Relaxed crystal structures

Hf2TaCl (R-3m), relaxed in r2SCAN+rVV10:
{"group": "R-3m", "cell": {"a": 3.202, "c": 55.917}, "sites": [["Hf", "6c", 0, 0, 0.3567], ["Ta", "6c", 0, 0, 0.732], ["Hf", "6c", 0, 0, 0.4401], ["Cl", "6c", 0, 0, 0.1389]]}

TaHS2 (R3m), relaxed in r2SCAN+rVV10:
{"group": "R3m", "cell": {"a": 3.325, "c": 18.994}, "sites": [["Ta", "3a", 0, 0, 0], ["S", "3a", 0, 0, 0.419], ["S", "3a", 0, 0, 0.2478], ["H", "3a", 0, 0, 0.6669]]}

TaHO2 (R3m), relaxed in r2SCAN+rVV10:
{"group": "R3m", "cell": {"a": 3.034, "c": 14.545}, "sites": [["Ta", "3a", 0, 0, 0], ["O", "3a", 0, 0, 0.4157], ["O", "3a", 0, 0, 0.2508], ["H", "3a", 0, 0, 0.6664]]}

TaHS2 (P-62c), relaxed in r2SCAN+rVV10:
{"group": "P-62c", "cell": {"a": 8.794, "c": 13.18}, "sites": [["Ta", "2b", 0, 0, 0.25], ["Ta", "6h", 0.1425, 0.4288, 0.25], ["Ta", "6h", 0.4286, 0.2859, 0.25], ["S", "4f", "1/3", "2/3", 0.3737], ["S", "12i", 0.4763, 0.0957, 0.3737], ["S", "12i", 0.7613, 0.9512, 0.3732], ["H", "2d", "2/3", "1/3", 0.25], ["H", "6h", 0.8096, 0.7615, 0.25], ["H", "6h", 0.0954, 0.6193, 0.25]]}

TaHSe2 (R3m), relaxed in r2SCAN+rVV10:
{"group": "R3m", "cell": {"a": 3.421, "c": 20.108}, "sites": [["Ta", "3a", 0, 0, 0], ["Se", "3a", 0, 0, 0.4202], ["Se", "3a", 0, 0, 0.2466], ["H", "3a", 0, 0, 0.6669]]}

TaHS2 (P63/mmc), relaxed in r2SCAN+rVV10:
{"group": "P6_3/mmc", "cell": {"a": 3.326, "c": 12.728}, "sites": [["Ta", "2b", 0, 0, 0.25], ["S", "4f", "1/3", "2/3", 0.1222], ["H", "2d", "2/3", "1/3", 0.25]]}

TaHS2 (P3m1), relaxed in r2SCAN+rVV10:
{"group": "P3m1", "cell": {"a": 3.318, "c": 6.318}, "sites": [["Ta", "1a", 0, 0, 0], ["S", "1b", "1/3", "2/3", 0.2717], ["S", "1c", "2/3", "1/3", 0.7428], ["H", "1b", "1/3", "2/3", 0.9275]]}
